Relaxed surfaces of CsLa12Zn6Ge5AsO13 (Pm)

Miller indices refer to the conventional cell with roughly a = 7.2 Å, b = 4.1 Å, c = 50.8 Å, beta = 92.7°. A slab's termination, or an adsorbate's site, needn't be the most stable one. Unless it was free, the lattice is the bulk crystal's, which may come from another functional.

A (016) slab (6 As, 6 Cs, 30 Ge, 72 La, 78 O and 36 Zn atoms), relaxed in r2SCAN with the first 98 atoms held:
228
Lattice="7.1668 0 0 -2.3527 56.4586 0 0 0 29.5039" pbc="T T F"
Cs 4.235 9.644 12.525
La 1.825 19.029 12.513
La 0.633 33.067 12.475
O 0.634 42.445 12.46
La 6.574 0.34 12.577
O 5.409 33.616 12.744
Ge -0.562 47.661 12.71
Zn 1.827 47.66 12.71
O 4.176 0.85 12.827
La 5.41 24.238 12.76
As 5.364 5.994 13.042
La 0.65 15.413 13.046
O 0.632 24.786 13.029
Ge -0.561 38.832 12.995
Zn 4.217 38.832 12.995
O 0.638 52.878 12.961
Zn 2.945 6.12 13.104
O -1.757 44.048 13.245
La -1.762 53.398 13.216
O 5.422 15.949 13.309
Ge -0.562 30.003 13.279
Zn 1.827 30.003 13.279
O 0.635 35.219 13.53
La 0.633 44.597 13.514
O 6.558 2.467 13.619
Ge -0.562 21.172 13.563
Zn 4.217 21.173 13.564
Zn 1.87 12.292 13.822
O 5.411 26.39 13.814
La 5.411 35.768 13.799
La 4.217 49.812 13.764
O 3.04 54.636 13.823
La 4.165 2.996 13.878
As 6.618 12.417 13.884
La 1.827 40.985 14.05
O 1.825 50.36 14.033
O 0.635 17.561 14.099
La 0.632 26.939 14.083
La 4.217 32.156 14.334
O 4.217 41.534 14.319
Cs 0.58 8.768 14.401
La 5.412 18.101 14.364
La 0.633 55.87 14.427
La 1.828 23.327 14.619
O 1.826 32.705 14.603
Zn -1.756 46.748 14.568
Ge 3.021 46.751 14.569
O -1.749 56.415 14.694
O 4.212 51.953 14.813
Ge 1.82 5.138 14.928
La 4.198 14.496 14.902
O 4.215 23.877 14.888
Zn 0.633 37.921 14.854
Ge 3.023 37.921 14.854
Zn 6.626 5.188 14.952
Ge 3.021 29.092 15.138
Zn 5.411 29.092 15.138
O 1.827 43.137 15.104
La 1.833 52.484 15.073
O 1.815 15.062 15.18
Zn 0.632 20.265 15.424
Ge 3.023 20.265 15.423
O 4.218 34.308 15.389
La 4.217 43.686 15.373
O 3.002 1.53 15.465
La 0.632 48.907 15.626
La 0.616 2.095 15.742
Zn 5.356 11.403 15.692
Ge 2.995 11.452 15.716
O 1.828 25.479 15.673
La 1.827 34.858 15.658
O -0.578 53.729 15.683
La 4.216 26.029 15.943
La 5.411 40.074 15.908
O -1.755 49.448 15.891
O 4.214 16.644 15.955
Cs 4.235 7.822 16.243
La 1.825 17.208 16.231
La 0.633 31.245 16.193
O 0.634 40.623 16.178
La 4.221 54.977 16.295
Ge -0.562 45.839 16.428
Zn 1.827 45.838 16.427
La 5.41 22.416 16.478
O 5.409 31.794 16.462
O 1.823 55.487 16.545
O 0.632 22.965 16.747
Ge -0.561 37.01 16.713
Zn 4.217 37.01 16.713
O 0.638 51.057 16.679
As 5.364 4.172 16.76
Zn 2.945 4.299 16.822
La 0.65 13.591 16.764
La -1.762 51.576 16.934
O 5.422 14.128 17.027
Ge -0.562 28.181 16.997
Zn 1.827 28.181 16.997
O -1.757 42.226 16.963
La 0.325 52.634 8.407
La -1.499 43.657 8.696
Ge -0.732 49.666 8.671
O -1.853 53.092 8.679
O 0.657 44.205 8.949
La 0.378 34.83 8.969
Ge -0.394 40.785 8.973
Zn 1.523 49.321 9.124
O 5.391 35.375 9.226
La 5.664 26 9.255
Ge -0.723 31.959 9.259
Zn 4.507 40.474 9.426
O 0.365 54.645 9.415
Ge -0.399 23.123 9.538
O 0.652 26.543 9.513
La 0.405 17.193 9.553
Cs 0.866 10.296 9.716
Zn 1.546 31.638 9.695
O 5.419 17.687 9.805
O -1.531 45.614 9.816
La -1.944 55.112 9.807
La 0.628 46.311 9.929
As 6.5 14.354 9.981
Zn 4.497 22.808 9.97
O 0.409 36.777 10.101
La 4.213 51.522 10.068
La 5.42 37.48 10.211
O 1.795 52.174 10.199
Zn 1.579 13.845 10.326
O 5.633 27.947 10.384
La 1.829 42.754 10.382
La 0.623 28.65 10.498
O 4.21 43.305 10.545
O 3.114 56.06 10.53
O 0.43 19.131 10.64
Zn -1.679 48.509 10.639
La 4.222 33.924 10.663
La 5.426 19.826 10.791
O 1.84 34.474 10.823
Ge 3.055 48.557 10.782
Ge 2.065 7.009 10.925
La 1.823 25.094 10.947
Zn 0.557 39.674 10.939
La 2.935 1.057 10.954
O 0.724 1.605 10.986
O 4.205 25.643 11.109
Ge 2.976 39.732 11.079
Zn 5.488 30.845 11.224
O 4.228 53.586 11.203
La 4.22 16.256 11.252
O 1.831 16.817 11.387
Ge 3.069 30.902 11.359
La 1.854 54.262 11.368
Zn 0.554 22.02 11.511
O 1.853 44.924 11.459
Zn -0.148 6.9 11.573
Ge 2.977 22.063 11.632
O 4.194 36.094 11.74
La 4.233 45.503 11.661
Zn 5.502 13.132 11.86
Ge 3.111 13.217 11.931
La 1.814 36.673 11.945
La 0.607 50.719 11.925
O 2.852 3.072 11.974
La 0.725 3.786 12.026
O 1.851 27.264 12.023
O -0.616 55.526 12.048
La 4.23 27.844 12.231
La -1.744 41.89 12.221
O -1.739 51.213 12.184
O 4.189 18.426 12.296
La 0.637 42.808 17.193
Ge -0.614 19.363 17.332
O 0.606 33.448 17.3
O 6.55 0.677 17.351
La 4.203 1.21 17.547
Zn 4.14 19.408 17.478
La 5.398 33.98 17.488
La 4.089 48.146 17.462
O 1.952 48.814 17.535
O 3.082 52.828 17.494
As 6.676 10.637 17.595
O 5.436 24.622 17.585
La 1.884 39.246 17.66
Zn 1.987 10.381 17.771
La 0.642 25.157 17.772
O 4.022 39.966 17.77
O 0.613 15.814 17.869
La 4.158 30.423 17.948
O 2.021 31.156 18.037
La 5.398 16.301 18.054
Zn 5.115 45.137 18.124
La 0.605 54.109 18.112
La 1.853 21.604 18.244
O 4.003 22.335 18.313
O -1.752 54.776 18.312
Cs 0.479 7.011 18.441
Zn 0.917 36.275 18.415
La 4.167 12.745 18.517
Ge 2.833 44.814 18.486
O 4.085 50.275 18.51
La 1.87 50.854 18.55
O 2.024 13.52 18.617
O 1.833 41.376 18.64
Ge 1.725 3.397 18.733
Zn 5.123 27.449 18.698
Zn 6.491 3.44 18.781
Ge 3.207 35.976 18.763
O 4.21 32.539 18.937
La 3.97 41.934 18.862
Zn 0.911 18.625 18.996
Ge 2.835 27.152 19.049
O -0.654 52.3 18.98
Zn 5.025 9.69 19.064
O 1.819 23.722 19.228
La 2.071 33.112 19.162
O 0.682 56.197 19.29
La 0.609 0.401 19.42
La 3.964 24.281 19.446
O 4.217 14.894 19.505
Ge 3.18 18.327 19.452
La 4.411 53.266 19.703
La 2.075 15.433 19.75
Ge 2.879 9.47 19.877
O 2.087 53.716 20.11
Zn 3.215 2.629 20.335
As 5.48 2.192 20.661
O 4.296 55.302 20.823
Cs 4.02 6.106 20.909
La 2.114 55.72 21.073

A (10-4) slab (8 As, 8 Cs, 40 Ge, 96 La, 104 O and 48 Zn atoms), relaxed in r2SCAN with the first 120 atoms held:
304
Lattice="8.2803 0 0 0 57.1223 0 0 0 29.4392" pbc="T T F"
La 0 2.488 12.469
La 4.14 2.488 12.469
Ge 2.07 5.17 12.516
Ge 6.21 5.17 12.516
O 2.07 10.525 12.605
O 6.21 10.525 12.605
O 0 54.639 12.601
O 4.14 54.639 12.601
Ge 2.07 47.004 12.688
Ge 6.21 47.004 12.688
La 0 49.666 12.714
La 4.14 49.666 12.714
O 0 8.391 12.841
O 4.14 8.391 12.841
Ge 0 13.746 12.931
Ge 4.14 13.746 12.931
La 2.07 16.424 12.974
La 6.21 16.424 12.974
O 0 34.67 13.026
O 4.14 34.67 13.026
La 2.07 52.858 13.007
La 6.21 52.858 13.007
Zn 0 40.083 13.08
Zn 4.14 40.083 13.08
O 2.07 1.403 13.249
O 6.21 1.403 13.249
La 0 19.645 13.3
La 4.14 19.645 13.3
Ge 2.07 22.323 13.344
Ge 6.21 22.323 13.344
O 2.07 27.679 13.431
O 6.21 27.679 13.431
Cs 2.07 43.238 13.454
Cs 6.21 43.238 13.454
Zn 0 46.415 13.65
Zn 4.14 46.415 13.65
O 0 25.544 13.671
O 4.14 25.544 13.671
Ge 0 30.898 13.759
Ge 4.14 30.898 13.759
La 2.07 33.571 13.796
La 6.21 33.571 13.796
O 0 51.786 13.799
O 4.14 51.786 13.799
La 0 10.518 13.946
La 4.14 10.518 13.946
Zn 2.07 13.196 13.991
Zn 6.21 13.196 13.991
O 2.07 18.552 14.077
O 6.21 18.552 14.077
La 0 36.787 14.142
La 4.14 36.787 14.142
As 2.07 39.4 14.147
As 6.21 39.4 14.147
Zn 2.07 4.071 14.637
Zn 6.21 4.071 14.637
O 2.07 55.85 14.551
O 6.21 55.85 14.551
La 0 6.747 14.681
La 4.14 6.747 14.681
La 0 27.672 14.774
La 4.14 27.672 14.774
Zn 2.07 30.35 14.819
Zn 6.21 30.35 14.819
O 2.07 35.696 14.888
O 6.21 35.696 14.888
O 0 49.125 15.121
O 4.14 49.125 15.121
La 0 54.774 15.336
La 4.14 54.774 15.336
O 2.07 15.866 15.378
O 6.21 15.866 15.378
Zn 2.07 21.223 15.464
Zn 6.21 21.223 15.464
La 0 23.901 15.509
La 4.14 23.901 15.509
La 2.07 0.842 15.654
La 6.21 0.842 15.654
Ge 0 3.518 15.696
Ge 4.14 3.518 15.696
O 2.07 53.001 15.75
O 6.21 53.001 15.75
O 0 8.874 15.785
O 4.14 8.874 15.785
As 0 45.426 15.862
As 4.14 45.426 15.862
La 2.07 48.041 15.868
La 6.21 48.041 15.868
O 2.07 6.74 16.022
O 6.21 6.74 16.022
Ge 2.07 12.095 16.111
Ge 6.21 12.095 16.111
La 0 14.774 16.155
La 4.14 14.774 16.155
O 2.07 33.027 16.205
O 6.21 33.027 16.205
La 0 51.226 16.193
La 4.14 51.226 16.193
Zn 2.07 38.409 16.358
Zn 6.21 38.409 16.358
O 0 56.873 16.434
O 4.14 56.873 16.434
La 2.07 17.994 16.481
La 6.21 17.994 16.481
Ge 0 20.673 16.524
Ge 4.14 20.673 16.524
O 0 26.029 16.612
O 4.14 26.029 16.612
Cs 0 41.586 16.554
Cs 4.14 41.586 16.554
O 2.07 23.893 16.851
O 6.21 23.893 16.851
Ge 2.07 29.251 16.939
Ge 6.21 29.251 16.939
Zn 2.07 44.74 16.928
Zn 6.21 44.74 16.928
La 0 31.935 16.989
La 4.14 31.935 16.989
O 2.07 50.157 16.979
O 6.21 50.157 16.979
O 6.307 1.828 8.541
O 2.164 1.946 8.465
Zn 6.209 24.828 8.481
La 4.163 9.776 8.568
La 8.265 9.784 8.566
Zn 2.957 31.593 8.637
Zn 5.309 31.583 8.635
O 8.277 52.373 9.047
La 0.191 0.843 9.127
La 4.28 0.812 9.14
Ge 4.725 6.734 9.121
Ge 7.736 6.759 9.133
O 4.138 52.355 9.054
La 2.156 4.006 9.327
O 6.21 19.105 9.344
La 6.281 3.937 9.394
O 2.07 19.071 9.35
Zn 2.071 24.255 9.352
La 4.185 27.13 9.369
La 8.236 27.11 9.376
O 2.075 9.601 9.518
O 6.213 9.887 9.547
As 4.138 48.839 9.47
As 8.279 48.835 9.469
La 2.065 51.284 9.544
La 6.206 51.277 9.543
Ge 2.071 15.399 9.737
Ge 6.211 15.412 9.697
O 5.945 56.078 9.717
O 1.886 56.153 9.693
O 0.044 11.598 9.79
O 4.101 11.596 9.786
La 4.151 18.007 9.837
La 8.27 18.007 9.837
Cs -0.001 45.266 9.844
Cs 4.138 45.258 9.813
Ge 4.313 23.95 9.951
Ge 8.108 23.947 9.955
O 0.146 3.027 10.136
O 4.183 3.017 10.135
Zn 2.051 41.599 10.119
Zn 6.228 41.599 10.12
La 4.148 54.353 10.074
La 8.276 54.355 10.074
La 2.07 21.119 10.221
La 6.21 21.174 10.197
O 2.066 36.265 10.174
O 6.213 36.267 10.179
O 2.068 27.03 10.42
O 6.217 27.066 10.518
O 8.277 28.983 10.546
Ge 2.053 32.675 10.531
Ge 6.227 32.687 10.51
Zn 2.07 48.123 10.526
Zn 6.207 48.122 10.526
O 4.147 28.948 10.611
Ge 0 40.749 10.591
La 6.212 12.116 10.729
Zn 4.153 14.779 10.702
Zn 8.269 14.778 10.702
La 0 35.192 10.653
La 4.14 35.194 10.659
La 2.074 12.142 10.757
O 2.044 53.385 10.756
O 6.205 53.363 10.76
O 0.001 20.247 10.974
O 4.139 20.248 10.974
La 2.059 38.301 11.049
Ge 4.139 41.327 10.958
La 6.221 38.302 11.052
Zn 4.167 5.738 11.317
Zn 8.273 5.738 11.317
O 4.107 0.394 11.426
O 8.246 0.39 11.408
Zn 8.273 31.893 11.503
La 2.069 8.326 11.558
La 6.214 8.345 11.562
La 2.069 29.312 11.612
La 6.214 29.32 11.646
Zn 4.148 31.963 11.562
O 0.001 37.392 11.824
O 4.138 37.424 11.807
O 2.071 50.745 11.952
O 6.21 50.738 11.956
O 4.142 17.547 12.214
O 8.279 17.547 12.214
Zn 0.01 22.875 12.181
Zn 4.13 22.876 12.179
La 2.05 56.42 12.177
La 6.188 56.421 12.178
La 2.072 25.539 12.383
La 6.209 25.517 12.363
La 2.072 8.876 17.074
La 6.209 8.898 17.096
O 0 16.87 17.24
O 4.14 16.87 17.24
Zn 0.01 11.542 17.274
Zn 4.13 11.541 17.277
La 2.071 35.142 17.357
La 6.209 35.143 17.354
Ge -0.001 37.886 17.393
Ge 4.141 37.856 17.38
O 0.007 54.243 17.602
O 4.149 54.239 17.602
La 2.067 5.103 17.842
La 6.215 5.094 17.807
Zn 4.133 2.46 17.896
La 2.07 26.062 17.899
La 6.21 26.083 17.911
Zn 0.006 2.527 17.956
Zn 0.015 28.662 18.112
Zn 4.126 28.664 18.11
O 0 34.038 18.095
O 4.14 34.036 18.097
O 1.982 47.497 18.228
O 6.115 47.527 18.213
La 2.06 53.279 18.263
La 6.202 53.28 18.262
O 0 14.17 18.479
O 4.14 14.169 18.479
La 2.07 22.289 18.722
La 6.21 22.27 18.695
O 0.183 51.521 18.687
O 4.314 51.513 18.69
O 4.146 5.486 18.822
Zn 0.007 19.636 18.753
Zn 4.133 19.636 18.753
La -0.001 56.335 18.82
La 4.14 56.339 18.816
Ge 6.225 1.763 18.935
O 8.277 5.443 18.901
O 6.219 7.355 18.941
Ge 2.054 1.764 18.958
O 2.067 7.394 19.043
Ge 2.043 43.5 19.047
La 4.075 46.612 19.005
La 8.189 46.622 18.999
La 2.07 13.297 19.233
La 1.911 49.736 19.234
La 6.044 49.743 19.235
La 6.21 13.244 19.26
O 4.184 31.318 19.302
O 8.236 31.319 19.3
O 2.065 55.288 19.28
O 6.212 55.286 19.283
Ge 6.171 44.164 19.443
Ge 4.316 10.469 19.505
Ge 8.105 10.471 19.5
Zn 0.004 36.675 19.516
Zn 4.135 36.672 19.516
La 4.15 16.409 19.619
La 8.271 16.409 19.619
Ge 6.21 18.995 19.72
O 4.177 22.785 19.671
O 8.243 22.785 19.671
Ge 2.07 19.003 19.755
O 2.07 24.504 19.916
O 6.21 24.76 19.93
Zn 4.131 43.273 19.906
Zn 8.227 43.301 19.893
O 4.046 48.648 19.872
O 8.186 48.657 19.866
La 2.07 30.381 20.032
La 4.186 7.28 20.088
La 8.236 7.304 20.082
Zn 2.07 10.168 20.093
O 2.07 15.34 20.104
O 6.21 15.31 20.117
La 6.21 30.322 20.101
Cs 6.206 39.538 20.198
Cs 2.07 39.562 20.212
Ge 0.502 27.615 20.294
Ge 3.639 27.615 20.291
La 4.148 33.47 20.489
La 8.272 33.471 20.487
As 2.069 35.93 20.563
As 6.21 35.921 20.557
Zn 2.968 2.902 20.814
Zn 5.324 2.898 20.802
La 0.017 24.6 20.893
La 4.123 24.6 20.893
Zn 6.208 9.591 20.979
O 6.211 32.34 21.016
O 2.07 32.432 20.963

A (10-4) slab (8 As, 8 Cs, 40 Ge, 96 La, 104 O and 48 Zn atoms), relaxed in r2SCAN with the first 120 atoms held:
304
Lattice="8.2803 0 0 0 57.1223 0 0 0 29.4392" pbc="T T F"
La 0 2.488 12.469
La 4.14 2.488 12.469
Ge 2.07 5.17 12.516
Ge 6.21 5.17 12.516
O 2.07 10.525 12.605
O 6.21 10.525 12.605
O 0 54.639 12.601
O 4.14 54.639 12.601
Ge 2.07 47.004 12.688
Ge 6.21 47.004 12.688
La 0 49.666 12.714
La 4.14 49.666 12.714
O 0 8.391 12.841
O 4.14 8.391 12.841
Ge 0 13.746 12.931
Ge 4.14 13.746 12.931
La 2.07 16.424 12.974
La 6.21 16.424 12.974
O 0 34.67 13.026
O 4.14 34.67 13.026
La 2.07 52.858 13.007
La 6.21 52.858 13.007
Zn 0 40.083 13.08
Zn 4.14 40.083 13.08
O 2.07 1.403 13.249
O 6.21 1.403 13.249
La 0 19.645 13.3
La 4.14 19.645 13.3
Ge 2.07 22.323 13.344
Ge 6.21 22.323 13.344
O 2.07 27.679 13.431
O 6.21 27.679 13.431
Cs 2.07 43.238 13.454
Cs 6.21 43.238 13.454
Zn 0 46.415 13.65
Zn 4.14 46.415 13.65
O 0 25.544 13.671
O 4.14 25.544 13.671
Ge 0 30.898 13.759
Ge 4.14 30.898 13.759
La 2.07 33.571 13.796
La 6.21 33.571 13.796
O 0 51.786 13.799
O 4.14 51.786 13.799
La 0 10.518 13.946
La 4.14 10.518 13.946
Zn 2.07 13.196 13.991
Zn 6.21 13.196 13.991
O 2.07 18.552 14.077
O 6.21 18.552 14.077
La 0 36.787 14.142
La 4.14 36.787 14.142
As 2.07 39.4 14.147
As 6.21 39.4 14.147
Zn 2.07 4.071 14.637
Zn 6.21 4.071 14.637
O 2.07 55.85 14.551
O 6.21 55.85 14.551
La 0 6.747 14.681
La 4.14 6.747 14.681
La 0 27.672 14.774
La 4.14 27.672 14.774
Zn 2.07 30.35 14.819
Zn 6.21 30.35 14.819
O 2.07 35.696 14.888
O 6.21 35.696 14.888
O 0 49.125 15.121
O 4.14 49.125 15.121
La 0 54.774 15.336
La 4.14 54.774 15.336
O 2.07 15.866 15.378
O 6.21 15.866 15.378
Zn 2.07 21.223 15.464
Zn 6.21 21.223 15.464
La 0 23.901 15.509
La 4.14 23.901 15.509
La 2.07 0.842 15.654
La 6.21 0.842 15.654
Ge 0 3.518 15.696
Ge 4.14 3.518 15.696
O 2.07 53.001 15.75
O 6.21 53.001 15.75
O 0 8.874 15.785
O 4.14 8.874 15.785
As 0 45.426 15.862
As 4.14 45.426 15.862
La 2.07 48.041 15.868
La 6.21 48.041 15.868
O 2.07 6.74 16.022
O 6.21 6.74 16.022
Ge 2.07 12.095 16.111
Ge 6.21 12.095 16.111
La 0 14.774 16.155
La 4.14 14.774 16.155
O 2.07 33.027 16.205
O 6.21 33.027 16.205
La 0 51.226 16.193
La 4.14 51.226 16.193
Zn 2.07 38.409 16.358
Zn 6.21 38.409 16.358
O 0 56.873 16.434
O 4.14 56.873 16.434
La 2.07 17.994 16.481
La 6.21 17.994 16.481
Ge 0 20.673 16.524
Ge 4.14 20.673 16.524
O 0 26.029 16.612
O 4.14 26.029 16.612
Cs 0 41.586 16.554
Cs 4.14 41.586 16.554
O 2.07 23.893 16.851
O 6.21 23.893 16.851
Ge 2.07 29.251 16.939
Ge 6.21 29.251 16.939
Zn 2.07 44.74 16.928
Zn 6.21 44.74 16.928
La 0 31.935 16.989
La 4.14 31.935 16.989
O 2.07 50.157 16.979
O 6.21 50.157 16.979
O 6.307 1.825 8.541
O 2.164 1.945 8.463
Zn 6.209 24.826 8.481
La 4.164 9.783 8.573
La 8.264 9.79 8.571
Zn 2.959 31.586 8.637
Zn 5.31 31.575 8.638
O 8.278 52.369 9.049
La 0.191 0.84 9.127
La 4.278 0.807 9.142
Ge 4.741 6.737 9.116
Ge 7.721 6.763 9.127
O 4.138 52.35 9.058
La 2.157 4.002 9.323
O 2.071 19.072 9.343
O 6.211 19.106 9.341
La 6.281 3.932 9.392
Zn 2.071 24.255 9.353
La 4.185 27.127 9.369
La 8.236 27.105 9.375
O 2.075 9.602 9.522
As 4.138 48.827 9.468
As 8.279 48.831 9.47
La 2.065 51.278 9.544
La 6.207 51.272 9.544
O 6.213 9.896 9.553
Ge 6.212 15.433 9.723
O 5.941 56.079 9.717
O 1.889 56.157 9.693
O 0.045 11.609 9.789
O 4.1 11.607 9.785
Ge 2.071 15.414 9.777
La 4.152 18.007 9.839
La 8.27 18.007 9.839
Cs 4.139 45.236 9.803
Cs 8.279 45.238 9.803
Ge 4.316 23.946 9.951
Ge 8.105 23.944 9.955
O 0.147 3.025 10.135
O 4.182 3.016 10.134
La 4.148 54.349 10.073
La 8.276 54.351 10.074
La 2.07 21.117 10.218
La 6.21 21.174 10.197
O 2.067 36.278 10.173
O 6.213 36.279 10.175
Zn 2.071 41.695 10.195
Zn 6.209 41.694 10.194
O 2.068 27.03 10.423
O 6.217 27.064 10.517
O 8.276 28.98 10.545
Ge 2.051 32.679 10.524
Ge 6.229 32.69 10.507
Zn 2.069 48.111 10.525
Zn 6.208 48.11 10.525
O 4.147 28.945 10.611
La 6.211 12.122 10.738
Zn 4.156 14.776 10.685
Zn 8.267 14.775 10.685
La 0 35.217 10.652
La 4.14 35.212 10.656
Ge 0 40.937 10.733
Ge 4.14 40.917 10.716
La 2.073 12.15 10.767
O 2.044 53.385 10.755
O 6.205 53.363 10.759
O 0.003 20.244 10.973
O 4.138 20.245 10.973
La 2.07 38.327 11.043
La 6.21 38.327 11.044
Zn 4.168 5.74 11.313
Zn 8.272 5.739 11.313
O 4.108 0.396 11.428
O 8.246 0.39 11.408
Zn 8.274 31.9 11.507
La 2.069 8.328 11.56
La 6.214 8.347 11.564
La 2.068 29.31 11.608
La 6.214 29.318 11.643
Zn 4.147 31.967 11.562
O 0 37.41 11.823
O 4.139 37.412 11.822
O 2.071 50.745 11.952
O 6.21 50.738 11.957
O 4.142 17.548 12.214
O 8.279 17.547 12.214
Zn 0.012 22.874 12.182
Zn 4.129 22.875 12.18
La 2.05 56.418 12.177
La 6.187 56.419 12.178
La 2.072 25.539 12.384
La 6.209 25.515 12.363
La 2.072 8.88 17.074
La 6.209 8.903 17.095
O 0 16.87 17.24
O 4.14 16.87 17.24
Zn 0.011 11.544 17.273
Zn 4.129 11.543 17.275
La 2.07 35.139 17.361
La 6.21 35.14 17.358
Ge -0.001 37.883 17.409
Ge 4.14 37.886 17.408
O 0.008 54.242 17.601
O 4.149 54.24 17.601
La 2.067 5.111 17.847
La 6.215 5.101 17.812
Zn 4.133 2.462 17.896
La 2.07 26.06 17.895
La 6.21 26.082 17.908
Zn 0.006 2.527 17.951
Zn 0.016 28.661 18.117
Zn 4.124 28.662 18.115
O 0.001 34.037 18.096
O 4.139 34.038 18.096
O 1.974 47.503 18.215
O 6.115 47.503 18.215
La 2.061 53.27 18.264
La 6.201 53.269 18.264
O 0.002 14.174 18.48
O 4.139 14.173 18.48
La 2.07 22.283 18.713
La 6.21 22.266 18.687
O 0.187 51.524 18.685
O 4.326 51.522 18.686
O 4.146 5.49 18.828
Zn 4.146 19.64 18.77
Zn 8.275 19.64 18.77
La 4.141 56.329 18.817
La 8.279 56.324 18.821
Ge 6.227 1.765 18.943
O 8.277 5.448 18.904
O 6.219 7.36 18.941
Ge 2.052 1.765 18.963
O 2.067 7.396 19.038
La 4.059 46.59 19.01
La 8.199 46.59 19.01
La 2.07 13.299 19.236
La 1.901 49.719 19.235
La 6.041 49.718 19.235
La 6.21 13.244 19.258
O 4.186 31.321 19.303
O 8.234 31.321 19.302
Ge 2.024 43.95 19.296
Ge 6.163 43.949 19.295
O 2.065 55.284 19.282
O 6.211 55.282 19.284
Ge 4.317 10.474 19.505
Ge 8.103 10.477 19.5
Zn 0.003 36.683 19.529
Zn 4.136 36.684 19.527
La 4.151 16.408 19.617
La 8.27 16.408 19.616
Ge 2.071 18.996 19.695
Ge 6.211 18.975 19.709
O 4.179 22.776 19.671
O 8.241 22.776 19.671
Zn 4.093 43.203 19.847
Zn 8.233 43.205 19.846
O 2.07 24.495 19.911
O 6.211 24.763 19.927
O 4.041 48.64 19.868
O 8.181 48.641 19.867
La 2.07 30.387 20.031
La 4.185 7.29 20.089
La 8.236 7.313 20.084
Zn 2.07 10.166 20.1
O 2.07 15.342 20.112
O 6.21 15.31 20.117
La 6.21 30.326 20.104
Cs 2.064 39.581 20.233
Cs 6.205 39.57 20.236
Ge 0.529 27.612 20.301
Ge 3.613 27.612 20.299
La 4.149 33.474 20.491
La 8.271 33.474 20.491
As 2.07 35.937 20.572
As 6.209 35.918 20.561
Zn 2.968 2.905 20.817
Zn 5.323 2.903 20.806
La 0.019 24.594 20.888
La 4.122 24.595 20.888
Zn 6.208 9.595 20.976
O 6.21 32.341 21.018
O 2.07 32.438 20.962

A (103) slab (4 As, 4 Cs, 20 Ge, 48 La, 52 O and 24 Zn atoms), relaxed in r2SCAN with the first 61 atoms held:
152
Lattice="4.1402 0 0 0 56.031 0 0 0 29.2405" pbc="T T F"
O 0 22.791 12.244
Zn 0 0.266 12.283
O 0 5.619 12.405
O 0 44.778 12.439
Ge 2.07 41.558 12.648
O 2.07 46.881 12.747
Cs 0 38.29 12.815
O 2.07 29.767 12.92
O 0 49.174 13.013
O 2.07 12.59 13.086
La 2.07 23.853 13.066
Ge 0 26.53 13.127
As 2.07 35.05 13.092
La 2.07 6.681 13.224
Ge 2.07 17.944 13.205
O 2.07 51.459 13.234
Ge 0 9.359 13.285
La 0 20.622 13.265
O 0 31.9 13.253
Ge 2.07 0.772 13.364
La 0 3.45 13.425
O 0 14.713 13.404
O 0 53.576 13.564
Zn 0 41.965 13.7
La 2.07 44.714 13.754
O 2.07 21.685 14.086
O 2.07 4.512 14.244
Zn 2.07 27.04 14.207
La 0 29.727 14.264
Zn 2.07 9.867 14.366
La 0 12.544 14.426
La 0 51.429 14.566
La 2.07 48.416 14.675
La 0 33.46 15.165
Zn 2.07 36.206 15.221
La 0 16.284 15.307
Zn 2.07 18.962 15.367
Zn 2.07 1.79 15.525
O 2.07 24.316 15.487
La 0 55.138 15.467
O 2.07 7.145 15.647
O 2.07 46.267 15.669
As 0 43.122 15.828
O 0 48.395 16.008
Cs 2.07 39.881 16.106
O 0 31.288 16.17
O 2.07 50.682 16.226
O 0 14.116 16.328
La 0 25.378 16.307
Ge 0 36.614 16.273
Ge 0 19.47 16.447
Ge 2.07 28.058 16.367
La 0 8.206 16.467
Ge 2.07 10.884 16.528
La 2.07 22.147 16.508
O 2.07 33.391 16.484
O 0 52.974 16.491
Ge 0 2.297 16.606
O 2.07 16.238 16.646
La 2.07 4.975 16.667
O 2.07 55.099 16.803
Cs 2.07 37.16 8.64
Zn 2.07 15.912 8.711
Zn 2.07 33.288 8.692
La 2.07 46.002 8.699
La 0 30.584 8.917
Zn 2.07 54.809 8.881
La 0 13.393 9.032
La 0 52.293 9.159
O 2.07 21.305 9.326
As 0 40.03 9.395
O 2.07 4.129 9.487
O 2.07 43.899 9.549
O 0 45.722 9.507
Ge 0 33.641 9.703
Ge 0 16.508 9.781
La 0 22.373 9.861
Ge 2.07 24.944 9.866
La 0 5.195 10.022
Ge 2.07 7.766 10.033
O 0 28.672 9.991
O 2.07 30.564 9.982
Ge 0 55.386 9.982
O 0 11.477 10.13
La 2.07 19.219 10.118
O 2.07 47.715 10.149
O 0 50.322 10.117
O 2.07 13.385 10.16
La 2.07 2.045 10.292
O 2.07 52.26 10.321
Zn 2.07 40.465 10.465
La 0 43.311 10.454
Zn 0 25.585 10.837
O 0 20.108 10.932
Zn 0 8.422 10.99
La 2.07 28.205 10.998
O 0 2.945 11.098
La 2.07 11.041 11.15
La 2.07 49.986 11.266
La 0 47.056 11.552
Zn 0 34.782 11.826
La 2.07 31.966 11.967
La 2.07 14.785 12.107
Zn 0 17.451 12.05
La 2.07 53.651 12.272
La 0 46.187 16.945
Zn 2.07 43.356 17.098
O 0 23.246 17.31
O 0 6.071 17.474
Zn 0 28.568 17.517
La 2.07 31.244 17.469
La 2.07 14.043 17.625
Zn 0 11.377 17.684
La 2.07 52.78 17.667
La 0 49.848 17.97
La 2.07 35.056 18.422
Zn 0 37.779 18.443
La 2.07 17.789 18.583
O 0 25.907 18.647
Zn 0 20.417 18.738
La 2.07 0.429 18.81
O 0 8.717 18.812
Zn 0 3.164 18.906
O 0 47.565 18.949
O 2.07 49.486 19.094
O 0 52.089 19.067
Ge 2.07 44.491 19.217
O 2.07 32.663 19.413
La 2.07 26.795 19.452
O 0 34.583 19.455
As 2.07 38.215 19.538
La 2.07 9.599 19.616
O 2.07 15.444 19.571
O 0 17.352 19.604
Ge 2.07 21.079 19.694
La 0 23.644 19.707
O 2.07 54.067 19.737
O 0 55.886 19.701
Ge 2.07 3.834 19.828
Ge 0 29.518 19.792
La 0 6.442 19.854
Ge 0 12.314 19.955
La 2.07 47.539 20.055
O 2.07 24.709 20.245
Zn 0 44.777 20.217
O 2.07 7.495 20.392
Cs 0 40.983 20.407
La 0 32.67 20.52
La 0 53.763 20.553
La 0 15.434 20.699
Zn 2.07 30.1 20.84
Zn 2.07 12.914 21.023
